Relaxed structures: R-3m BaSiF6(11-20) on R-3m BaTiF6(11-20)

1 cell of BaSiF6(11-20) on 1 of BaTiF6(11-20), with [1-10-1] along [1-10-1]; the film is strained by +3.4% and +3.0% in the plane and −1.9% along its normal. The learned potential PET-MAD placed the film on the substrate, for up to three pairs of terminations. DFT then relaxed up to 6 Å on each side of the interface, with the rest of the substrate held and the rest of the film rigid, and the same atoms of each slab alone.

The interface (11 Ba, 66 F, 6 Si and 5 Ti atoms), relaxed in r2SCAN+rVV10:
88
Lattice="4.8692 0 0 -1.3435 6.2508 0 0 0 51.84" pbc="T T F"
F 0.609 2.34 6.705
F 2.914 3.907 6.697
F 2.629 1.442 7.903
Ti 1.765 3.125 7.891
F 0.899 4.808 7.909
Ba 0.002 0.001 8.107
F 0.617 2.492 9.272
F 2.919 3.761 9.266
F 3.629 0.617 10.41
F -0.107 5.633 10.412
Ti 2.435 0 11.7
F 1.689 1.719 11.7
Ba -0.672 3.125 11.7
F 1.836 4.532 11.7
F 3.641 0.618 12.993
F -0.115 5.633 12.993
F 0.557 2.507 14.079
F 2.969 3.744 14.079
Ba 0 0 15.373
F 2.508 1.406 15.373
Ti 1.763 3.125 15.373
F 1.017 4.844 15.373
F 0.557 2.507 16.666
F 2.969 3.744 16.666
F 3.641 0.618 17.752
F -0.115 5.633 17.752
Ti 2.434 0 19.044
F 1.694 1.716 19.047
Ba 4.196 3.126 19.045
F 1.83 4.534 19.044
F 3.636 0.611 20.337
F -0.109 5.638 20.338
F 0.555 2.504 21.438
F 2.955 3.753 21.437
F 2.513 1.421 22.724
Ti 1.757 3.127 22.72
F 1 4.832 22.732
Ba 4.863 0.001 22.762
F 0.552 2.498 24.014
F 2.965 3.753 24.012
F 3.523 0.523 25.145
F -0.021 5.734 25.146
Si 2.424 0.001 26.323
F 1.745 1.558 26.334
F 1.759 4.695 26.327
Ba 4.187 3.127 26.361
F 3.526 0.519 27.512
F -0.018 5.732 27.514
F 0.651 2.6 28.673
F 2.847 3.657 28.676
Ba 4.856 0 29.845
F 2.438 1.579 29.854
Si 1.748 3.126 29.86
F 1.061 4.674 29.858
F 0.642 2.597 31.039
F 2.851 3.653 31.043
F 3.52 0.539 32.17
F -0.027 5.714 32.175
Si 2.419 0.003 33.355
F 1.729 1.554 33.353
Ba 4.185 3.126 33.358
F 1.774 4.702 33.354
F 3.523 0.528 34.543
F -0.03 5.722 34.538
F 0.645 2.588 35.674
F 2.848 3.664 35.67
Ba 4.857 0 36.858
F 2.446 1.577 36.853
Si 1.747 3.128 36.854
F 1.057 4.679 36.853
F 0.642 2.597 38.038
F 2.851 3.653 38.042
F 3.52 0.539 39.169
F -0.027 5.714 39.174
Si 2.421 0 40.345
F 1.73 1.544 40.355
Ba 4.183 3.126 40.405
F 1.767 4.707 40.353
F 3.521 0.528 41.539
F -0.018 5.724 41.542
F 0.707 2.527 42.724
F 2.797 3.73 42.73
Ba 4.86 0.002 43.811
F 2.589 1.619 43.929
F 0.91 4.631 43.933
Si 1.749 3.126 43.964
F 0.712 2.456 45.084
F 2.782 3.79 45.091

The strained slab of R-3m BaSiF6(11-20) alone (6 Ba, 36 F and 6 Si atoms), relaxed in r2SCAN+rVV10:
48
Lattice="4.8692 0 0 -1.3435 6.2508 0 0 0 33.6" pbc="T T F"
F 3.447 0.671 6.84
F 0.034 5.582 6.843
Si 2.413 0.003 7.962
F 1.571 1.505 7.994
F 1.911 4.75 7.995
Ba 4.176 3.128 8.105
F 3.457 0.604 9.197
F 0.027 5.653 9.199
F 0.641 2.609 10.368
F 2.843 3.651 10.371
Ba 4.847 0.003 11.506
F 2.423 1.581 11.555
Si 1.741 3.129 11.563
F 1.058 4.676 11.556
F 0.635 2.599 12.732
F 2.844 3.656 12.736
F 3.512 0.542 13.864
F -0.034 5.716 13.868
Si 2.411 0.005 15.048
F 1.722 1.556 15.047
F 1.766 4.705 15.047
Ba 4.177 3.128 15.052
F 3.515 0.53 16.236
F -0.037 5.725 16.232
F 0.637 2.591 17.368
F 2.841 3.667 17.363
F 2.438 1.579 18.546
Si 1.739 3.131 18.547
F 1.05 4.682 18.546
Ba 4.849 0.003 18.551
F 0.635 2.599 19.731
F 2.844 3.656 19.735
F 3.512 0.542 20.862
F -0.034 5.716 20.867
Si 2.414 0.003 22.038
F 1.722 1.547 22.049
F 1.76 4.71 22.046
Ba 4.176 3.128 22.098
F 3.513 0.531 23.232
F -0.026 5.727 23.236
F 0.7 2.53 24.417
F 2.79 3.733 24.423
Ba 4.852 0.005 25.504
F 2.582 1.622 25.622
F 0.902 4.634 25.626
Si 1.741 3.128 25.657
F 0.704 2.459 26.778
F 2.774 3.793 26.784
